Relaxed structures: Fm-3m Au(110) on P63/mmc CaIn2P2(10-10)

6 cells of Au(110) on 1 of CaIn2P2(10-10), with [001] along [1-210]; the film is strained by −0.1% and −1.8% in the plane and +1.7% along its normal. The learned potential PET-MAD placed the film on the substrate, for up to three pairs of terminations. DFT then relaxed up to 6 Å on each side of the interface, with the rest of the substrate held and the rest of the film rigid, and the same atoms of each slab alone.

The interface (Au48Ca14In28P28), relaxed in r2SCAN+rVV10:
118
Lattice="4.0356 0 0 0 17.422 0 0 0 50.4" pbc="T T F"
In 4.032 11.68 7.142
In 0 14.463 7.127
P 2.015 10.34 7.83
P 2.017 15.808 7.818
Ca 4.033 0.169 9.162
Ca 4.033 8.543 9.163
P 2.014 1.776 10.19
P 2.016 6.936 10.185
In 2.015 11.673 10.211
In 2.017 14.475 10.205
In 4.032 2.977 11.279
In 4.035 5.742 11.276
P 4.033 10.515 11.356
P 4.034 15.623 11.355
Ca 2.016 0.076 12.522
Ca 2.015 8.633 12.52
P 0 1.789 13.698
P 0 6.922 13.698
In 0 11.677 13.698
In 0 14.456 13.698
In 2.018 2.966 14.863
In 2.018 5.745 14.863
P 2.018 10.5 14.863
P 2.018 15.633 14.863
Ca 0 0 16.028
Ca 0 8.711 16.028
P 2.018 1.789 17.193
P 2.018 6.922 17.193
In 2.018 11.677 17.193
In 2.018 14.456 17.193
In 0 2.966 18.358
In 0 5.745 18.358
P 0 10.5 18.358
P 0 15.633 18.358
Ca 2.018 0 19.523
Ca 2.018 8.711 19.523
P 0 1.789 20.688
P 0 6.922 20.688
In 0 11.677 20.688
In 0 14.456 20.688
In 2.018 2.966 21.853
In 2.018 5.745 21.853
P 2.018 10.5 21.853
P 2.018 15.633 21.853
Ca 0 0 23.018
Ca 0 8.711 23.018
P 2.018 1.789 24.183
P 2.018 6.922 24.183
In 2.018 11.677 24.183
In 2.018 14.456 24.183
In 0 2.966 25.348
In 0 5.745 25.348
P 0 10.5 25.348
P 0 15.633 25.348
Ca 2.018 8.802 26.614
Ca 2.018 17.329 26.616
P 0 1.754 27.634
P 0.001 6.957 27.634
In 0 11.671 27.743
In 4.035 14.457 27.739
In 2.017 2.936 28.654
In 2.019 5.776 28.655
P 2.018 10.569 28.904
P 2.017 15.557 28.902
Ca 0.001 9.861 30.78
Ca 0 16.253 30.782
P 2.02 1.398 31.05
P 2.021 7.294 31.055
In 0.002 2.975 31.363
In 0.003 5.716 31.364
Au 2.019 11.667 32.794
Au 2.02 14.451 32.794
Au 2.019 8.881 32.943
Au 2.019 17.237 32.943
Au 2.02 2.79 33.288
Au 2.02 5.901 33.288
Au 0.002 13.058 34.243
Au 0.001 10.26 34.321
Au 0.002 15.856 34.322
Au 0.002 1.298 34.535
Au 0.002 4.346 34.532
Au 0.002 7.396 34.534
Au 2.019 8.81 35.948
Au 2.019 11.647 35.88
Au 2.019 14.467 35.881
Au 2.019 17.305 35.949
Au 2.019 2.859 36.059
Au 2.019 5.833 36.059
Au 0.001 1.387 37.442
Au 0.001 7.306 37.441
Au 0.001 10.212 37.39
Au 0.001 13.057 37.357
Au 0.001 15.902 37.39
Au 0.001 4.346 37.458
Au 2.019 2.894 38.91
Au 2.019 5.798 38.91
Au 2.019 8.702 38.91
Au 2.019 11.605 38.91
Au 2.019 14.509 38.91
Au 2.019 17.413 38.91
Au 0 1.443 40.359
Au 0 4.347 40.359
Au 0 7.25 40.359
Au 0 10.154 40.359
Au 0 13.058 40.359
Au 0 15.961 40.359
Au 2.019 2.892 41.94
Au 2.019 5.795 41.94
Au 2.019 8.699 41.94
Au 2.019 11.602 41.94
Au 2.019 14.506 41.94
Au 2.019 17.41 41.94
Au 0.004 1.439 43.25
Au 0.004 4.343 43.25
Au 0.004 7.246 43.25
Au 0.004 10.15 43.25
Au 0.004 13.054 43.25
Au 0.004 15.957 43.25

The strained slab of Fm-3m Au(110) alone (Au48), relaxed in r2SCAN+rVV10:
48
Lattice="4.0356 0 0 0 17.422 0 0 0 24" pbc="T T F"
Au 2.019 2.894 6.931
Au 2.019 5.798 6.931
Au 2.019 8.702 6.931
Au 2.019 11.605 6.931
Au 2.019 14.509 6.931
Au 2.019 17.413 6.931
Au 0.002 1.442 8.239
Au 0.002 4.346 8.239
Au 0.002 7.25 8.239
Au 0.002 10.153 8.239
Au 0.002 13.057 8.239
Au 0.002 15.961 8.239
Au 2.018 2.894 9.811
Au 2.018 5.798 9.811
Au 2.018 8.701 9.811
Au 2.018 11.605 9.811
Au 2.018 14.509 9.811
Au 2.018 17.412 9.811
Au 0 1.442 11.235
Au 0 4.346 11.235
Au 0 7.25 11.235
Au 0 10.153 11.235
Au 0 13.057 11.235
Au 0 15.96 11.235
Au 2.018 2.894 12.753
Au 2.018 5.798 12.753
Au 2.018 8.701 12.753
Au 2.018 11.605 12.753
Au 2.018 14.508 12.753
Au 2.018 17.412 12.753
Au 4.035 1.442 14.202
Au 4.035 4.346 14.202
Au 4.035 7.25 14.202
Au 4.035 10.153 14.202
Au 4.035 13.057 14.202
Au 4.035 15.961 14.202
Au 2.018 2.891 15.783
Au 2.018 5.795 15.783
Au 2.018 8.698 15.783
Au 2.018 11.602 15.783
Au 2.018 14.505 15.783
Au 2.018 17.409 15.783
Au 0.003 1.438 17.093
Au 0.003 4.342 17.093
Au 0.003 7.246 17.093
Au 0.003 10.149 17.093
Au 0.003 13.053 17.093
Au 0.003 15.957 17.093
